Relaxed point defects in CaCdO2 (R-3m)

Each is one defect in a periodic cell, named by the atoms that it adds and removes. Nearby atoms may have rearranged, and its site needn't be the most stable one. Unless it was free, the lattice is the bulk crystal's, which may come from another functional.

One Ca vacancy (Ca31Cd32O64, charge -2), relaxed in r2SCAN:
127
Lattice="-6.763 -3.9046 10.7643 0 7.8092 10.7643 -6.763 3.9046 -10.7643" pbc="T T T"
Cd -8.396 2.962 -8.141
Cd -5.131 2.962 -8.141
Cd -6.763 5.79 -8.141
O -6.763 3.905 -6.687
Ca -3.382 1.952 -5.382
O -8.451 2.93 -4.041
O -5.074 2.93 -4.041
O -6.763 5.854 -4.041
Cd -6.763 3.905 -2.69
O -10.147 1.951 -1.328
O -6.763 1.957 -1.334
O -3.379 1.951 -1.328
O -8.45 4.879 -1.334
O -5.076 4.879 -1.334
O -6.763 7.813 -1.328
Ca -10.236 0 0
Ca -6.763 0 0
Ca -3.29 0 0
Ca -1.645 2.849 0
Ca -8.467 2.921 0.002
Ca -5.059 2.921 0.002
Ca -6.763 5.872 0.002
Ca -3.382 5.857 0
Ca -5.118 8.865 0
O -8.443 0.97 1.325
O -5.083 0.97 1.325
O -10.144 3.917 1.325
O -6.763 3.905 1.329
O -3.382 3.917 1.326
O -8.464 6.827 1.325
O -5.062 6.827 1.326
O -11.726 1.039 1.447
O -1.801 1.04 1.447
O -6.763 9.634 1.448
Cd -8.471 -0.969 2.686
Cd -5.055 -0.969 2.686
Cd -6.763 1.944 2.68
Cd -10.122 1.966 2.715
Cd -3.404 1.965 2.715
Cd -11.838 4.863 2.686
Cd -8.461 4.885 2.68
Cd -5.065 4.885 2.68
Cd -1.688 4.863 2.686
Cd -10.13 7.821 2.686
Cd -6.763 7.783 2.715
Cd -3.397 7.821 2.686
O -6.763 0.003 4.049
O -10.142 5.856 4.049
O -3.384 5.856 4.049
O -10.137 -0.008 4.067
O -3.389 -0.008 4.067
O -11.839 2.939 4.067
O -8.445 2.934 4.051
O -5.081 2.934 4.052
O -1.687 2.939 4.067
O -6.763 5.847 4.052
O -8.465 8.784 4.067
O -5.062 8.783 4.068
Ca -6.763 -1.951 5.389
Ca -3.382 -1.952 5.382
Ca -11.834 0.977 5.376
Ca -8.456 0.972 5.382
Ca -5.07 0.972 5.382
Ca -1.692 0.977 5.376
Ca -10.149 3.905 5.382
Ca -6.763 3.905 5.382
Ca -3.377 3.905 5.382
Ca 0 3.905 5.382
Ca -11.834 6.833 5.389
Ca -8.456 6.837 5.382
Ca -5.07 6.837 5.382
Ca -1.692 6.833 5.389
Ca -6.763 9.761 5.376
O -8.464 -0.973 6.697
O -5.061 -0.974 6.697
O -10.142 1.954 6.715
O -6.763 1.962 6.713
O -3.384 1.954 6.716
O -11.839 4.87 6.697
O -8.445 4.876 6.713
O -5.081 4.876 6.713
O -1.688 4.87 6.697
O -10.137 7.818 6.697
O -6.763 7.806 6.716
O -3.389 7.817 6.697
Cd -6.763 0.026 8.049
Cd -10.122 5.844 8.049
Cd -3.404 5.844 8.049
Cd -10.13 -0.011 8.078
Cd -3.396 -0.011 8.078
Cd -11.838 2.947 8.079
Cd -8.461 2.924 8.084
Cd -5.065 2.924 8.084
Cd -1.688 2.947 8.078
Cd -6.763 5.866 8.084
Cd -8.471 8.779 8.079
Cd -5.055 8.779 8.078
O -6.763 -1.825 9.317
O -11.725 6.77 9.317
O -1.8 6.77 9.317
O -8.464 0.983 9.439
O -5.062 0.983 9.439
O -10.144 3.893 9.439
O -6.763 3.905 9.435
O -3.382 3.893 9.439
O -8.443 6.839 9.439
O -5.083 6.839 9.439
Ca -5.118 -1.055 10.764
Ca -6.763 1.937 10.762
Ca -3.382 1.953 10.764
Ca -8.467 4.889 10.762
Ca -5.059 4.889 10.762
Ca -1.645 4.96 10.764
O -6.763 -0.003 12.093
O -8.451 2.93 12.098
O -5.076 2.93 12.098
O -10.147 5.858 12.093
O -6.763 5.853 12.098
O -3.379 5.858 12.093
Cd -6.763 3.905 13.454
O -6.763 1.955 14.806
O -8.452 4.88 14.806
O -5.075 4.88 14.806
O -6.763 3.905 17.451
Cd -6.763 2.02 18.905
Cd -8.395 4.847 18.905
Cd -5.131 4.847 18.906

One Cd vacancy (Ca32Cd31O64, charge -2), relaxed in r2SCAN:
127
Lattice="-6.763 -3.9046 10.7643 0 7.8092 10.7643 -6.763 3.9046 -10.7643" pbc="T T T"
Cd -8.447 2.933 -8.055
Cd -5.079 2.933 -8.055
Cd -6.763 5.85 -8.055
O -6.763 3.906 -6.701
Ca -6.763 2.002 -5.291
Ca -8.411 4.857 -5.292
Ca -5.115 4.857 -5.292
O -8.562 2.866 -4.124
O -4.964 2.866 -4.124
O -6.763 5.983 -4.124
Cd -11.823 0.984 -2.693
Cd -1.703 0.984 -2.693
Cd -8.405 1.062 -2.691
Cd -5.121 1.062 -2.691
Cd -10.046 3.905 -2.691
Cd -3.48 3.905 -2.691
Cd -8.404 6.749 -2.691
Cd -5.121 6.749 -2.691
Cd -6.763 9.748 -2.694
O -6.763 1.827 -1.258
O -10.151 1.949 -1.329
O -3.375 1.949 -1.329
O -8.562 4.944 -1.258
O -4.963 4.945 -1.258
O -6.763 7.818 -1.329
Ca -8.411 2.954 -0.09
Ca -5.115 2.954 -0.09
Ca -6.763 5.808 -0.09
Ca -10.135 0.009 -0.006
Ca -3.39 0.01 -0.006
Ca 0 0.001 -0.002
Ca -11.823 2.933 -0.006
Ca -1.703 2.932 -0.006
Ca -8.45 8.774 -0.006
Ca -5.076 8.774 -0.006
O -11.84 0.974 1.33
O -8.459 0.983 1.339
O -5.067 0.983 1.339
O -1.686 0.974 1.33
O -10.142 3.898 1.339
O -6.763 3.905 1.32
O -3.384 3.897 1.339
O -8.446 6.835 1.339
O -5.08 6.835 1.339
O -6.763 9.768 1.33
Cd -8.459 -0.966 2.691
Cd -5.067 -0.966 2.691
Cd -10.144 1.953 2.691
Cd -6.763 1.961 2.674
Cd -3.381 1.953 2.691
Cd -11.829 4.872 2.691
Cd -8.447 4.878 2.674
Cd -5.079 4.878 2.674
Cd -1.696 4.872 2.691
Cd -10.133 7.81 2.692
Cd -6.763 7.81 2.691
Cd -3.392 7.81 2.691
O -10.147 0.009 4.044
O -3.379 0.009 4.044
O -11.829 2.923 4.044
O -1.696 2.923 4.044
O -8.445 8.785 4.044
O -5.08 8.785 4.044
O -6.763 0.004 4.052
O -8.449 2.932 4.052
O -5.077 2.932 4.052
O -10.141 5.856 4.052
O -6.763 5.852 4.052
O -3.384 5.856 4.052
Ca -6.763 -1.952 5.385
Ca -8.466 0.973 5.389
Ca -5.06 0.974 5.389
Ca -10.153 3.896 5.389
Ca -6.763 3.905 5.384
Ca -3.372 3.896 5.389
Ca -8.45 6.846 5.389
Ca -5.075 6.846 5.389
Ca -1.691 6.833 5.385
O -8.441 -0.975 6.716
O -5.084 -0.975 6.716
O -10.138 1.957 6.712
O -6.763 1.956 6.709
O -3.388 1.957 6.712
O -11.828 4.892 6.716
O -8.451 4.88 6.709
O -5.075 4.88 6.709
O -1.697 4.892 6.715
O -10.15 7.799 6.716
O -6.763 7.802 6.712
O -3.375 7.799 6.715
Cd -6.763 0.001 8.073
Cd -8.466 2.922 8.076
Cd -5.06 2.922 8.076
Cd -10.144 5.858 8.074
Cd -6.763 5.872 8.076
Cd -3.381 5.858 8.073
O -6.763 -1.955 9.438
O -8.441 0.976 9.431
O -5.084 0.977 9.431
O -10.139 3.916 9.431
O -6.763 3.905 9.433
O -3.387 3.916 9.432
O -11.838 6.835 9.438
O -8.46 6.824 9.431
O -5.066 6.823 9.432
O -1.688 6.835 9.438
Ca -10.128 1.963 10.78
Ca -6.763 1.953 10.762
Ca -3.398 1.963 10.78
Ca -8.454 4.881 10.762
Ca -5.072 4.881 10.762
Ca -6.763 7.791 10.78
O -6.763 -0.003 12.095
O -8.446 2.934 12.109
O -5.08 2.933 12.109
O -6.763 5.848 12.109
O -10.147 5.859 12.095
O -3.379 5.859 12.095
Cd -6.763 3.905 13.456
O -6.762 1.962 14.802
O -8.446 4.877 14.802
O -5.08 4.877 14.803
Ca -6.763 0.02 16.131
Ca -5.072 2.929 16.149
Ca -10.128 5.848 16.131
Ca -3.398 5.848 16.131
O -6.763 3.905 17.479
